Relaxed point defects in MgZrO3 (R3c)

Each is one defect in a periodic cell, named by the atoms that it adds and removes. Nearby atoms may have rearranged, and its site needn't be the most stable one. Unless it was free, the lattice is the bulk crystal's, which may come from another functional.

One interstitial F atom (FMg38O114Zr38, charge -1), relaxed in r2SCAN:
191
Lattice="7.932 10.6856 4.7455 13.22 -1.5265 -4.7455 -5.288 12.2121 -4.7455" pbc="T T T"
O 8.729 9.303 -7.982
O 6.335 10.685 -7.983
O 8.72 12.062 -7.988
Mg 5.286 9.157 -7.104
Mg 10.576 9.159 -7.109
Mg 7.942 13.744 -7.115
Zr 10.578 6.106 -6.475
Zr 2.644 10.68 -6.475
Zr 7.925 10.687 -6.472
Zr 10.591 15.254 -6.449
O 12.366 3.176 -5.629
O 9.52 4.586 -5.617
O 7.13 5.956 -5.616
O 12.422 5.97 -5.615
O 4.492 7.773 -5.603
O 9.784 7.778 -5.616
O 1.598 9.162 -5.603
O 6.879 9.163 -5.62
O 12.156 9.179 -5.611
O -0.8 10.534 -5.621
O 4.483 10.53 -5.605
O 9.768 10.546 -5.617
O 12.434 12.349 -5.607
O 1.853 12.355 -5.616
O 7.128 12.355 -5.61
O 4.239 13.742 -5.614
O 9.513 13.716 -5.609
O 7.137 15.118 -5.612
O 12.427 15.094 -5.576
O 9.786 16.933 -5.612
O 12.17 18.325 -5.612
Mg 13.22 -1.521 -4.743
Mg 10.556 3.048 -4.74
Mg 2.644 7.633 -4.69
Mg 7.933 7.635 -4.749
Mg 13.204 7.65 -4.735
Mg -0.002 12.21 -4.749
Mg 5.285 12.208 -4.74
Mg 10.58 12.209 -4.743
Mg 7.93 16.794 -4.745
Mg 13.219 16.788 -4.744
Zr 10.578 0.001 -4.093
Zr 7.933 4.582 -4.102
Zr 13.22 4.561 -4.138
Zr 5.284 9.149 -4.084
Zr 0.01 9.161 -4.085
Zr 10.563 9.173 -4.096
Zr -2.65 13.72 -4.096
Zr 2.642 13.739 -4.102
Zr 7.935 13.733 -4.101
Zr 13.219 13.735 -4.093
Zr 10.576 18.318 -4.115
Zr 15.866 18.323 -4.1
O 11.367 4.413 -3.256
O 6.37 7.623 -3.281
O 16.647 10.846 -3.255
O 0.789 10.864 -3.282
O 1.071 16.795 -3.255
O 8.732 -0.148 -3.232
O 6.08 1.671 -3.24
O 11.376 1.67 -3.234
O 3.692 3.057 -3.237
O 8.975 3.054 -3.241
O 14.292 3.068 -3.239
O 6.085 4.43 -3.247
O 3.421 6.246 -3.222
O 8.741 6.246 -3.248
O 1.055 7.653 -3.222
O 11.585 7.676 -3.214
O -1.842 9.012 -3.237
O 3.457 8.998 -3.221
O 8.724 9.016 -3.24
O 14.019 8.987 -3.238
O 6.082 10.827 -3.236
O 11.374 10.841 -3.243
O -1.594 12.206 -3.241
O 3.697 12.213 -3.247
O 8.981 12.213 -3.236
O 14.267 12.209 -3.234
O 0.797 13.605 -3.248
O 6.088 13.588 -3.24
O 11.373 13.595 -3.238
O 16.665 13.598 -3.24
O -1.863 15.355 -3.215
O 3.444 15.404 -3.241
O 8.728 15.408 -3.241
O 14.014 15.408 -3.232
O 6.338 16.795 -3.232
O 11.625 16.797 -3.239
O 16.916 16.796 -3.24
O 3.44 18.176 -3.235
O 8.734 18.17 -3.239
O 14.02 18.172 -3.24
O 11.369 19.987 -3.239
O 13.807 6.21 -3.131
Mg 7.929 1.525 -2.367
Mg 0.012 6.096 -2.399
Mg 5.289 6.12 -2.396
Mg 10.588 6.1 -2.373
Mg 15.864 6.106 -2.423
Mg 2.631 10.68 -2.397
Mg 7.932 10.685 -2.362
Mg 13.219 10.674 -2.369
Mg 0 15.276 -2.372
Mg 5.291 15.263 -2.367
Mg 10.576 15.267 -2.359
Mg 15.864 15.267 -2.367
Mg 7.934 19.843 -2.36
Zr -0.006 3.062 -1.731
Zr 5.286 3.053 -1.729
Zr 10.584 3.05 -1.734
Zr 7.927 7.622 -1.731
Zr 13.203 7.625 -1.702
Zr 18.51 7.649 -1.704
Zr 0.011 12.212 -1.731
Zr 5.288 12.21 -1.729
Zr 10.581 12.217 -1.726
Zr 15.858 12.205 -1.733
Zr 2.642 16.799 -1.733
Zr 7.936 16.793 -1.73
Zr 13.216 16.793 -1.729
Zr 5.29 21.364 -1.727
Zr 2.643 7.631 -1.627
O 1.517 5.97 -0.994
O 4.642 7.486 -0.988
O 1.772 9.437 -0.989
O 4.237 1.529 -0.87
O 1.837 2.884 -0.865
O 7.132 2.898 -0.872
O 4.484 4.719 -0.869
O 9.792 4.715 -0.863
O 6.93 6.068 -0.883
O 9.766 7.481 -0.862
O 15.06 7.483 -0.867
O 7.16 9.306 -0.865
O 12.41 9.328 -0.863
O 4.247 10.683 -0.869
O 9.537 10.692 -0.871
O 14.812 10.684 -0.866
O 20.103 10.699 -0.862
O 1.855 12.126 -0.883
O 7.132 12.063 -0.869
O 12.424 12.073 -0.865
O 17.695 12.059 -0.863
O 4.499 13.886 -0.871
O 9.785 13.885 -0.876
O 15.07 13.882 -0.869
O 1.596 15.281 -0.863
O 6.881 15.27 -0.871
O 12.166 15.275 -0.86
O 4.488 16.645 -0.869
O 9.774 16.647 -0.857
O 1.847 18.466 -0.865
O 7.146 18.462 -0.86
O 4.244 19.84 -0.865
O 1.873 21.225 -0.863
O 12.146 6.114 -0.831
O 17.73 9.32 -0.832
Mg 2.638 4.557 0.009
Mg 7.946 4.564 0.005
Mg 5.31 9.165 0.009
Mg 10.571 9.157 0.002
Mg 15.867 9.16 0.002
Mg 7.935 13.736 -0.004
Mg 13.219 13.743 0.006
Mg 2.65 13.757 0.006
Mg 5.292 18.317 0.006
F 2.635 7.626 0.399
Zr 5.305 6.114 0.61
Zr 2.628 10.695 0.609
Zr 7.95 10.689 0.65
Zr 13.214 10.685 0.645
Zr 5.288 15.262 0.643
Zr 10.573 6.107 0.652
Zr 10.569 15.273 0.661
O 6.063 7.789 1.507
O 11.375 7.776 1.507
O 8.99 9.154 1.502
O 14.268 9.161 1.506
O 11.374 10.54 1.509
O 6.141 10.552 1.53
O 8.733 12.36 1.505
O 6.327 13.731 1.498
O 8.704 15.094 1.462
O 6.083 16.938 1.498
O 3.582 5.802 1.614
O 3.76 9.354 1.61
Mg 7.923 7.638 2.377
Mg 5.278 12.205 2.374
Mg 10.575 12.212 2.382
O 9.779 10.818 3.874

One interstitial F atom (FMg38O114Zr38, charge +1), loosely relaxed in r2SCAN:
191
Lattice="7.932 10.6856 4.7455 13.22 -1.5265 -4.7455 -5.288 12.2121 -4.7455" pbc="T T T"
O 8.741 9.306 -7.977
O 6.347 10.698 -7.979
O 8.758 12.019 -7.896
Mg 10.579 9.145 -7.081
Mg 5.286 9.162 -7.112
Mg 7.897 13.671 -7.05
Zr 10.521 6.115 -6.507
Zr 2.65 10.687 -6.475
Zr 7.933 10.657 -6.447
Zr 10.672 15.265 -6.398
O 12.404 3.253 -5.669
O 9.523 4.585 -5.617
O 7.129 5.953 -5.607
O 12.41 6.019 -5.624
O 4.483 7.775 -5.605
O 9.778 7.778 -5.606
O 6.869 9.134 -5.605
O 1.588 9.173 -5.607
O 12.167 9.181 -5.597
O 4.49 10.531 -5.61
O 9.777 10.528 -5.589
O -0.806 10.556 -5.605
O 7.143 12.345 -5.593
O 1.858 12.359 -5.614
O 12.42 12.378 -5.633
O 4.244 13.748 -5.612
O 9.531 13.766 -5.632
O 7.128 15.103 -5.616
O 12.465 15.141 -5.594
O 9.789 16.922 -5.624
O 12.173 18.308 -5.623
Mg 10.569 3.046 -4.752
Mg 7.931 16.788 -4.754
Mg 13.221 -1.488 -4.738
Mg 2.634 7.634 -4.744
Mg 7.925 7.623 -4.728
Mg 13.227 7.701 -4.738
Mg 0.022 12.214 -4.741
Mg 5.287 12.208 -4.741
Mg 10.575 12.214 -4.744
Mg 13.246 16.814 -4.714
Zr 13.125 4.716 -4.219
Zr 10.585 0 -4.11
Zr 7.933 4.579 -4.098
Zr -0.005 9.174 -4.1
Zr 5.286 9.154 -4.095
Zr 10.568 9.164 -4.083
Zr 2.648 13.741 -4.103
Zr 7.926 13.743 -4.084
Zr 13.242 13.726 -4.082
Zr 10.577 18.319 -4.101
Zr 15.86 18.346 -4.102
Zr -2.611 13.679 -4.031
O 3.727 3.048 -3.299
O 11.369 4.446 -3.257
O 14.009 6.25 -3.252
O 11.381 13.597 -3.259
O 6.341 16.8 -3.251
O 8.742 -0.152 -3.241
O 6.09 1.663 -3.234
O 11.393 1.676 -3.248
O 8.991 3.052 -3.246
O 6.096 4.433 -3.237
O 3.415 6.233 -3.222
O 8.72 6.252 -3.233
O 1.041 7.644 -3.233
O 6.331 7.632 -3.225
O 11.631 7.632 -3.242
O -1.848 9.017 -3.239
O 3.439 9 -3.231
O 8.723 9.014 -3.234
O 14.024 9.009 -3.242
O 0.794 10.836 -3.229
O 6.074 10.829 -3.239
O 11.376 10.834 -3.241
O 16.658 10.83 -3.238
O -1.591 12.179 -3.205
O 3.691 12.215 -3.242
O 8.988 12.219 -3.248
O 14.274 12.202 -3.241
O 0.792 13.586 -3.246
O 6.085 13.591 -3.239
O 16.656 13.594 -3.244
O -1.881 15.441 -3.236
O 3.431 15.416 -3.242
O 8.73 15.413 -3.246
O 14.014 15.408 -3.232
O 1.044 16.799 -3.23
O 11.632 16.796 -3.249
O 16.901 16.804 -3.238
O 3.447 18.174 -3.235
O 8.731 18.173 -3.247
O 14.021 18.176 -3.238
O 11.372 19.984 -3.24
F 14.137 3.141 -3.082
Mg -0.018 6.109 -2.454
Mg 7.942 1.521 -2.372
Mg 5.285 6.102 -2.362
Mg 10.565 6.115 -2.356
Mg 15.858 6.098 -2.374
Mg 2.646 10.684 -2.369
Mg 7.927 10.693 -2.373
Mg 13.223 10.679 -2.371
Mg 0.021 15.256 -2.377
Mg 5.284 15.273 -2.383
Mg 10.581 15.269 -2.374
Mg 15.852 15.261 -2.365
Mg 7.929 19.849 -2.37
Zr 5.297 3.047 -1.74
Zr 10.572 3.057 -1.732
Zr 2.638 7.641 -1.728
Zr 7.931 7.639 -1.722
Zr 13.219 7.633 -1.722
Zr 18.51 7.632 -1.722
Zr 0.016 12.213 -1.708
Zr 5.276 12.212 -1.73
Zr 10.584 12.209 -1.735
Zr 15.868 12.211 -1.724
Zr 2.637 16.8 -1.725
Zr 7.932 16.798 -1.735
Zr 13.216 16.798 -1.719
Zr 5.287 21.391 -1.724
O 2.104 3.244 -1.416
O 1.864 0.233 -0.875
O 7.133 2.905 -0.871
O 4.554 4.736 -0.865
O 9.785 4.727 -0.869
O 12.169 6.111 -0.871
O 9.777 7.493 -0.863
O 15.066 7.474 -0.873
O 1.847 9.308 -0.864
O 7.134 9.309 -0.865
O 12.427 9.301 -0.869
O 17.711 9.297 -0.865
O 4.234 10.686 -0.867
O 9.525 10.698 -0.867
O 14.818 10.679 -0.871
O 1.853 12.064 -0.86
O 7.124 12.068 -0.88
O 12.43 12.059 -0.878
O 17.702 12.066 -0.865
O 4.486 13.89 -0.873
O 9.783 13.883 -0.892
O 15.068 13.881 -0.867
O 1.594 15.265 -0.866
O 6.854 15.276 -0.901
O 12.161 15.278 -0.872
O 9.78 16.649 -0.88
O 4.481 16.658 -0.871
O 1.86 18.475 -0.863
O 7.143 18.47 -0.868
O 4.242 19.873 -0.863
O 4.223 1.554 -0.832
O 1.582 6.108 -0.83
O 6.886 6.128 -0.839
O 4.471 7.478 -0.85
O 1.306 2.968 -0.17
Mg 7.92 13.754 -0.057
Mg 2.741 4.636 -0.032
Mg 7.935 4.58 0.004
Mg 5.284 9.16 0.004
Mg 10.576 9.168 0.007
Mg 15.87 9.152 0.004
Mg 2.65 13.736 0.005
Mg 13.216 13.743 -0.008
Mg 5.29 18.333 -0.012
Zr 10.578 6.113 0.648
Zr 7.915 10.689 0.637
Zr 13.239 10.683 0.635
Zr 5.27 15.282 0.625
Zr 10.559 15.26 0.632
Zr 5.312 6.12 0.654
Zr 2.657 10.681 0.653
O 8.652 15.156 1.382
O 3.407 5.919 1.497
O 6.093 7.784 1.512
O 11.358 7.787 1.523
O 3.695 9.151 1.508
O 8.984 9.189 1.52
O 14.276 9.158 1.502
O 6.076 10.534 1.5
O 11.39 10.53 1.498
O 8.715 12.368 1.481
O 6.304 13.743 1.501
O 6.062 16.956 1.489
Mg 10.606 12.19 2.292
Mg 7.944 7.643 2.381
Mg 5.276 12.201 2.381
Zr 7.883 13.767 2.926
O 6.861 12.223 3.845
O 7.139 9.03 3.886

One interstitial N atom (Mg16NO48Zr16, charge -3), loosely relaxed in r2SCAN:
81
Lattice="-5.288 -9.1591 0 -10.576 0 0 -5.288 -3.053 -9.491" pbc="T T T"
Mg -15.877 -12.181 -9.448
Mg -10.567 -12.179 -9.423
Mg -13.292 -7.601 -9.443
Zr -10.578 -6.124 -8.912
Zr -18.558 -10.708 -8.798
Zr -13.204 -10.688 -8.816
Zr -15.96 -5.991 -8.61
O -7.429 -6.392 -8.207
O -14.827 -4.277 -8.155
O -9.658 -7.675 -7.954
O -12.41 -6.269 -7.966
O -9.784 -4.453 -7.976
O -12.114 -3.023 -7.959
O -15.044 -10.825 -7.947
O -9.785 -10.792 -7.945
O -17.713 -9.067 -7.947
O -12.459 -9.012 -7.949
O -14.845 -7.606 -7.912
O -6.898 -3.038 -7.941
Mg -7.917 -4.665 -7.201
Mg -15.874 -9.167 -7.072
Mg -10.607 -9.217 -7.062
Mg -13.151 -4.555 -7.121
O -5.95 -5.27 -6.742
Zr -7.956 -7.628 -6.551
Zr -13.211 -7.628 -6.446
Zr -5.299 -3.241 -6.376
Zr -10.532 -3.061 -6.444
O -16.634 -10.567 -5.571
O -11.386 -10.485 -5.59
O -14.269 -9.148 -5.56
O -8.98 -9.128 -5.601
O -16.718 -7.84 -5.607
O -11.375 -7.737 -5.57
O -13.963 -5.955 -5.581
O -8.62 -5.924 -5.591
O -11.543 -4.602 -5.601
O -13.905 -3.208 -5.613
O -8.702 -3.197 -5.59
Mg -5.344 -6.044 -4.932
Mg -7.936 -10.668 -4.745
Mg -10.493 -6.089 -4.686
N -5.985 -4.023 -4.662
Mg -7.917 -1.527 -4.654
Zr -10.612 -9.157 -4.102
Zr -15.886 -9.13 -4.055
Zr -13.17 -4.57 -4.092
Zr -7.823 -4.537 -4.062
O -4.263 -1.529 -3.254
O -12.422 -9.28 -3.193
O -7.167 -9.316 -3.209
O -15.064 -7.484 -3.231
O -9.769 -7.488 -3.228
O -6.885 -6.174 -3.175
O -12.143 -6.114 -3.219
O -9.799 -4.712 -3.162
O -12.407 -2.898 -3.182
O -9.634 -1.449 -3.116
O -4.222 -4.801 -2.98
O -7.416 -2.779 -3.018
Mg -5.397 -3.146 -2.73
Mg -13.217 -7.612 -2.331
Mg -7.957 -7.649 -2.336
Mg -10.567 -3.055 -2.238
Zr -10.575 -6.07 -1.701
Zr -5.298 -6.118 -1.732
Zr -2.684 -1.551 -1.711
Zr -7.996 -1.504 -1.568
O -14.063 -8.901 -0.89
O -6.153 -4.446 -0.895
O -3.757 -3.051 -0.9
O -8.748 -9.017 -0.843
O -6.351 -7.65 -0.819
O -11.626 -7.611 -0.839
O -14.039 -6.276 -0.804
O -8.736 -6.256 -0.819
O -11.365 -4.446 -0.819
O -6.141 -1.611 -0.775
O -9.053 -3.012 -0.738
O -11.463 -1.659 -0.746
Mg -13.234 -4.609 -0.109

One interstitial N atom (Mg16NO48Zr16, charge +5), loosely relaxed in r2SCAN:
81
Lattice="-5.288 -9.1591 0 -10.576 0 0 -5.288 -3.053 -9.491" pbc="T T T"
Zr -18.508 -10.686 -9.078
Zr -13.24 -10.581 -8.815
Zr -10.659 -6.178 -8.815
Zr -15.765 -6.145 -8.815
O -7.191 -6.089 -8.08
O -9.613 -4.47 -8.08
O -6.999 -3.185 -8.079
O -15.062 -10.851 -7.975
O -12.371 -8.973 -7.964
O -14.803 -7.701 -7.965
O -9.515 -7.62 -7.974
O -12.487 -6.228 -7.963
O -15.089 -4.433 -7.975
O -9.653 -10.872 -7.9
O -17.806 -9.101 -7.907
O -12.203 -2.926 -7.899
Mg -15.916 -9.187 -7.183
Mg -10.528 -9.192 -7.182
Mg -13.221 -4.524 -7.184
Mg -7.935 -4.583 -6.819
Zr -13.221 -7.635 -6.51
Zr -7.968 -7.568 -6.47
Zr -10.499 -3.058 -6.47
Zr -5.332 -3.12 -6.468
Mg -18.51 -10.692 -6.242
O -16.632 -10.569 -5.637
O -11.312 -10.548 -5.627
O -14.216 -9.199 -5.596
O -8.972 -9.123 -5.636
O -16.7 -7.832 -5.624
O -11.368 -7.714 -5.597
O -14.079 -5.992 -5.594
O -11.653 -4.522 -5.623
O -14.06 -3.214 -5.635
O -8.736 -5.937 -5.543
O -6.361 -4.6 -5.542
O -8.704 -3.211 -5.541
Mg -5.383 -6.171 -4.722
Mg -10.584 -5.996 -4.721
Mg -7.832 -1.576 -4.722
Zr -15.706 -9.218 -4.231
Zr -10.606 -8.993 -4.228
Zr -13.351 -4.692 -4.229
Zr -7.933 -4.582 -3.953
O -7.319 -9.576 -3.262
O -12.364 -9.328 -3.27
O -15.114 -7.53 -3.27
O -12.184 -6.049 -3.272
O -12.567 -2.607 -3.269
O -3.908 -1.546 -3.259
N -2.644 -1.524 -3.268
O -9.778 -7.468 -3.229
O -6.923 -6.18 -3.196
O -9.821 -4.656 -3.196
O -4.51 -4.734 -3.224
O -7.056 -2.91 -3.196
O -9.509 -1.538 -3.226
Mg -13.221 -7.635 -2.49
Mg -8.025 -7.641 -2.249
Mg -5.239 -3.131 -2.247
Mg -10.537 -2.972 -2.248
Zr -5.327 -6.161 -1.74
Zr -10.604 -6.049 -1.741
Zr -7.869 -1.535 -1.739
O -14.01 -9.027 -0.931
O -11.62 -7.623 -0.932
O -14.033 -6.254 -0.931
O -8.739 -8.994 -0.812
O -6.358 -7.671 -0.836
O -8.757 -6.249 -0.835
O -6.076 -4.461 -0.834
O -11.395 -4.403 -0.836
O -3.709 -3.073 -0.812
O -8.966 -3.034 -0.835
O -11.352 -1.678 -0.813
O -6.046 -1.673 -0.835
Zr -2.644 -1.528 -0.151
Mg -10.604 -9.098 -0.023
Mg -7.932 -4.581 -0.033
Mg -2.685 -4.637 -0.022
Mg -10.507 -0.01 -0.023

One interstitial N atom (Mg16NO48Zr16, charge -2, atomic moments summing to 0.8 μB), loosely relaxed in r2SCAN:
81
Lattice="-5.288 -9.1591 0 -10.576 0 0 -5.288 -3.053 -9.491" pbc="T T T"
Mg -10.596 -12.169 -9.478
Mg -10.601 -3.016 -9.37
Zr -15.886 -6.095 -8.863
Zr -18.522 -10.653 -8.825
Zr -13.273 -10.661 -8.803
Zr -10.622 -6.05 -8.758
O -12.544 -6.288 -8.103
O -9.799 -10.798 -7.977
O -17.741 -8.957 -8.002
O -12.441 -8.998 -7.972
O -14.864 -7.632 -7.991
O -7.151 -6.215 -7.978
O -15.096 -4.408 -8.002
O -6.898 -3.027 -7.971
O -15.074 -10.824 -7.906
O -9.564 -7.604 -7.94
O -9.803 -4.393 -7.941
O -12.205 -3.002 -7.932
Mg -13.259 -4.606 -7.202
Mg -15.88 -9.152 -7.117
Mg -10.607 -9.141 -7.091
Mg -7.976 -4.536 -7.083
Zr -13.242 -7.585 -6.487
Zr -7.934 -7.627 -6.459
Zr -5.286 -3.04 -6.471
Zr -10.713 -3.084 -6.273
O -11.67 -4.941 -5.957
O -16.733 -10.342 -5.7
O -14.098 -5.957 -5.664
O -14.001 -3.169 -5.664
O -11.384 -10.547 -5.594
O -14.271 -9.113 -5.606
O -8.993 -9.14 -5.576
O -11.405 -7.804 -5.625
O -16.683 -7.69 -5.588
O -8.715 -5.954 -5.594
O -6.34 -4.541 -5.603
O -8.752 -3.192 -5.578
Mg -10.559 -6.145 -4.762
Mg -13.249 -10.656 -4.732
Mg -5.271 -6.053 -4.71
Mg -2.645 -1.53 -4.655
O -11.36 -3.275 -4.322
Zr -13.073 -4.55 -4.227
Zr -15.896 -9.132 -4.12
Zr -10.61 -9.135 -4.076
Zr -7.922 -4.549 -4.083
O -12.125 -6.119 -3.251
O -12.452 -9.273 -3.217
O -7.141 -9.299 -3.186
O -15.078 -7.483 -3.23
O -9.776 -7.485 -3.231
O -6.885 -6.089 -3.225
O -4.47 -4.74 -3.247
O -7.134 -2.879 -3.208
O -9.524 -1.447 -3.223
O -9.66 -4.803 -3.136
O -4.368 -1.414 -3.115
N -12.869 -2.946 -2.946
Mg -10.646 -3.05 -2.46
Mg -13.237 -7.6 -2.364
Mg -7.937 -7.606 -2.331
Mg -5.241 -3.063 -2.344
Zr -10.581 -6.099 -1.715
Zr -5.283 -6.066 -1.743
Zr -7.947 -1.504 -1.712
Zr -2.684 -1.465 -1.598
O -6.351 -7.596 -0.856
O -14.022 -6.226 -0.856
O -6.078 -4.413 -0.867
O -9.017 -3.026 -0.883
O -14.023 -8.983 -0.834
O -8.803 -8.898 -0.817
O -11.643 -7.611 -0.823
O -8.746 -6.226 -0.829
O -11.378 -4.431 -0.846
O -11.379 -1.63 -0.831
O -6.152 -1.628 -0.772
O -3.779 -2.982 -0.735
Mg -7.941 -4.562 -0.026
Mg -2.68 -4.535 -0.001

One interstitial N atom (Mg16NO48Zr16, charge +2, atomic moments summing to 0.8 μB), loosely relaxed in r2SCAN:
81
Lattice="-5.288 -9.1591 0 -10.576 0 0 -5.288 -3.053 -9.491" pbc="T T T"
Zr -15.875 -6.144 -8.885
Zr -10.577 -6.095 -8.852
Zr -18.522 -10.674 -8.82
Zr -13.24 -10.675 -8.831
O -15.077 -10.829 -7.972
O -17.717 -9.02 -7.966
O -14.811 -7.639 -8.008
O -9.52 -7.621 -8.013
O -12.41 -6.281 -7.99
O -7.135 -6.282 -8.011
O -15.021 -4.48 -8.003
O -9.795 -4.426 -8.013
O -12.177 -3.062 -8.018
O -6.861 -3.041 -7.981
O -9.794 -10.85 -7.921
O -12.408 -9.046 -7.936
Mg -10.542 -9.109 -7.174
Mg -7.945 -4.581 -7.213
Mg -15.864 -9.161 -7.107
Mg -13.165 -4.611 -7.124
Zr -5.216 -3.26 -6.56
Zr -7.931 -7.674 -6.503
Zr -13.247 -7.627 -6.49
Zr -10.611 -3.051 -6.493
O -6.401 -4.737 -5.744
O -16.664 -10.546 -5.591
O -9.062 -9.173 -5.616
O -14.332 -9.115 -5.625
O -11.411 -7.878 -5.585
O -16.7 -7.791 -5.593
O -14.018 -5.955 -5.62
O -8.829 -6.02 -5.641
O -11.636 -4.596 -5.637
O -13.984 -3.205 -5.64
O -8.763 -3.231 -5.628
O -11.563 -10.738 -5.341
Mg -13.496 -10.649 -4.763
Mg -10.674 -6.125 -4.764
Mg -7.956 -10.682 -4.738
Mg -15.853 -6.125 -4.742
N -5.937 -2.607 -4.46
Zr -8.042 -4.771 -4.252
Zr -15.926 -9.121 -4.084
Zr -13.214 -4.558 -4.106
Zr -10.548 -9.049 -4.002
O -6.953 -2.883 -3.578
O -12.155 -6.097 -3.255
O -6.892 -6.09 -3.252
O -12.421 -9.307 -3.192
O -7.153 -9.271 -3.22
O -15.078 -7.479 -3.234
O -9.75 -7.428 -3.22
O -9.774 -4.711 -3.244
O -4.475 -4.722 -3.24
O -12.432 -2.887 -3.236
O -9.503 -1.509 -3.234
O -4.204 -1.435 -3.186
Mg -13.226 -7.578 -2.373
Mg -10.564 -3.039 -2.395
Mg -7.919 -7.606 -2.319
Mg -5.151 -3.046 -2.289
Zr -10.579 -6.086 -1.704
Zr -5.289 -6.092 -1.733
Zr -2.608 -1.495 -1.706
Zr -7.975 -1.406 -1.662
O -11.641 -7.617 -0.87
O -6.349 -7.596 -0.859
O -14.031 -6.255 -0.85
O -11.379 -4.413 -0.883
O -6.079 -4.402 -0.904
O -8.947 -3.041 -0.924
O -3.676 -3.023 -0.859
O -11.34 -1.651 -0.863
O -6.106 -1.682 -0.912
O -14.059 -8.982 -0.827
O -8.72 -8.998 -0.849
O -8.736 -6.242 -0.847
Mg -10.578 -9.152 -0.011
Mg -5.33 -9.118 -0.002
Mg -7.918 -4.563 -0.026
Mg -2.657 -4.568 -0.016

One interstitial N atom (Mg16NO48Zr16, charge +4, atomic moments summing to 0.8 μB), loosely relaxed in r2SCAN:
81
Lattice="-5.288 -9.1591 0 -10.576 0 0 -5.288 -3.053 -9.491" pbc="T T T"
Zr -18.509 -10.687 -9.049
Zr -13.24 -10.582 -8.828
Zr -10.657 -6.176 -8.828
Zr -15.766 -6.144 -8.828
O -7.199 -6.094 -8.11
O -9.61 -4.46 -8.11
O -6.992 -3.19 -8.112
O -15.058 -10.843 -7.979
O -12.386 -8.98 -7.955
O -14.803 -7.684 -7.956
O -9.524 -7.621 -7.979
O -12.473 -6.238 -7.955
O -15.083 -4.44 -7.979
O -9.675 -10.867 -7.91
O -17.793 -9.091 -7.91
O -12.196 -2.947 -7.909
Mg -15.896 -9.18 -7.159
Mg -10.545 -9.18 -7.159
Mg -13.222 -4.544 -7.16
Mg -7.933 -4.582 -6.867
Zr -13.22 -7.634 -6.469
Zr -7.968 -7.558 -6.484
Zr -10.494 -3.064 -6.484
Zr -5.339 -3.123 -6.484
Mg -18.508 -10.688 -6.118
O -16.607 -10.569 -5.664
O -8.986 -9.101 -5.664
O -14.07 -3.234 -5.664
O -11.319 -10.561 -5.628
O -14.251 -9.175 -5.575
O -16.708 -7.82 -5.627
O -11.371 -7.756 -5.575
O -14.042 -5.973 -5.575
O -8.75 -5.928 -5.569
O -6.359 -4.616 -5.568
O -11.638 -4.523 -5.626
O -8.691 -3.201 -5.568
Mg -5.344 -6.164 -4.727
Mg -10.597 -6.032 -4.727
Mg -7.856 -1.548 -4.727
Zr -15.788 -9.223 -4.188
Zr -10.56 -9.062 -4.186
Zr -13.314 -4.617 -4.187
Zr -7.933 -4.581 -3.978
O -7.309 -9.534 -3.275
O -12.353 -9.331 -3.263
O -15.123 -7.538 -3.263
O -12.186 -6.035 -3.263
O -12.535 -2.645 -3.279
O -3.957 -1.563 -3.274
O -9.78 -7.475 -3.235
O -6.925 -6.173 -3.211
O -9.816 -4.658 -3.209
O -4.503 -4.734 -3.234
O -7.059 -2.912 -3.21
O -9.514 -1.533 -3.234
N -2.645 -1.528 -2.993
Mg -13.221 -7.635 -2.49
Mg -7.997 -7.695 -2.288
Mg -5.204 -3.08 -2.287
Mg -10.597 -2.968 -2.288
Zr -10.588 -6.051 -1.747
Zr -5.332 -6.146 -1.746
Zr -7.881 -1.546 -1.746
O -14 -9.032 -0.922
O -11.622 -7.611 -0.923
O -14.042 -6.261 -0.921
O -8.756 -8.975 -0.813
O -6.352 -7.664 -0.841
O -8.744 -6.246 -0.844
O -6.086 -4.451 -0.844
O -11.393 -4.411 -0.84
O -3.716 -3.098 -0.813
O -8.97 -3.047 -0.843
O -11.326 -1.671 -0.814
O -6.055 -1.671 -0.84
Zr -2.644 -1.529 -0.236
Mg -15.795 -9.159 -0.02
Mg -10.612 -9.101 -0.021
Mg -13.255 -4.642 -0.02
Mg -7.933 -4.581 -0.012
